Relaxed surfaces of BiNZr3 (Pm-3m)

Miller indices refer to the conventional cell with roughly a = 4.6 Å. A slab's termination, or an adsorbate's site, needn't be the most stable one. Unless it was free, the lattice is the bulk crystal's, which may come from another functional.

A (100) slab (2 Bi, 2 N and 6 Zr atoms, net moment 0.7 μB), relaxed in r2SCAN with the first 5 atoms held:
10
Lattice="4.5507 0 0 0 4.5507 0 0 0 21.8261" pbc="T T F"
Bi 0 0 6.207
Zr 2.275 2.275 6.492
Zr 2.275 0 8.525
Zr 0 2.275 8.525
N 2.275 2.275 8.525
Bi 0 0 10.676
Zr 2.275 2.275 10.687
Zr 2.275 0 12.72
Zr 0 2.275 12.72
N 2.275 2.275 13.083

A (100) slab (2 Bi, 2 N and 6 Zr atoms), relaxed in r2SCAN with the first 5 atoms held:
10
Lattice="4.5507 0 0 0 4.5507 0 0 0 21.8261" pbc="T T F"
N 2.275 2.275 6.12
Zr 2.275 0 6.471
Zr 0 2.275 6.471
Bi 0 0 8.525
Zr 2.275 2.275 8.525
Zr 2.275 0 10.569
Zr 0 2.275 10.569
N 2.275 2.275 10.875
Zr 2.275 2.275 12.828
Bi 0 0 13.017

A (100) slab with H added as an adsorbate (4 Bi, 1 H, 4 N and 12 Zr atoms, net moment 1 μB), relaxed in r2SCAN with the first 10 atoms held:
21
Lattice="4.5507 4.5507 0 -4.5507 4.5507 0 0 0 21.8261" pbc="T T F"
Bi 0 0 6.207
Bi 0 4.551 6.207
Zr -2.275 2.275 6.492
Zr 2.275 2.275 6.492
N -2.275 2.275 8.525
Zr 0 2.275 8.525
N 2.275 2.275 8.525
Zr -2.275 4.551 8.525
Zr 2.275 4.551 8.525
Zr 0 6.826 8.525
Bi 0 0.001 10.617
Zr -2.274 2.276 10.697
Zr 2.274 2.276 10.697
Bi 0 4.551 10.697
Zr 0 2.263 12.743
Zr -2.289 4.554 12.739
Zr 2.289 4.554 12.739
Zr 0 6.839 12.736
N -2.277 2.278 13.099
N 2.277 2.278 13.099
H 0 0.011 13.523

A (100) slab with S added as an adsorbate (4 Bi, 4 N, 1 S and 12 Zr atoms), relaxed in r2SCAN with the first 10 atoms held:
21
Lattice="4.5507 4.5507 0 -4.5507 4.5507 0 0 0 21.8261" pbc="T T F"
Bi 0 0 6.207
Bi 0 4.551 6.207
Zr -2.275 2.275 6.492
Zr 2.275 2.275 6.492
N -2.275 2.275 8.525
Zr 0 2.275 8.525
N 2.275 2.275 8.525
Zr -2.275 4.551 8.525
Zr 2.275 4.551 8.525
Zr 0 6.826 8.525
Zr 2.275 2.275 10.7
Bi 4.55 4.55 10.659
Bi 0 4.551 10.726
Zr 2.274 6.825 10.7
Zr -0.002 2.258 12.832
Zr -2.293 4.549 12.832
Zr 2.291 4.549 12.838
Zr -0.002 6.841 12.838
N 2.274 2.274 13.083
N 2.274 6.825 13.083
S 4.55 4.55 14.194

A (100) slab (4 Bi, 4 N and 12 Zr atoms), relaxed in r2SCAN with the first 10 atoms held:
20
Lattice="4.5507 4.5507 0 -4.5507 4.5507 0 0 0 21.8261" pbc="T T F"
Bi 0 0 6.207
Bi 0 4.551 6.207
Zr -2.275 2.275 6.492
Zr 2.275 2.275 6.492
N -2.275 2.275 8.525
Zr 0 2.275 8.525
N 2.275 2.275 8.525
Zr -2.275 4.551 8.525
Zr 2.275 4.551 8.525
Zr 0 6.826 8.525
Bi 0 0 10.678
Zr -2.276 2.275 10.687
Zr 2.276 2.276 10.687
Bi 0 4.551 10.678
Zr 0 2.275 12.719
Zr -2.275 4.551 12.719
Zr 2.275 4.551 12.718
Zr 0 6.826 12.718
N -2.276 2.275 13.078
N 2.276 2.276 13.077
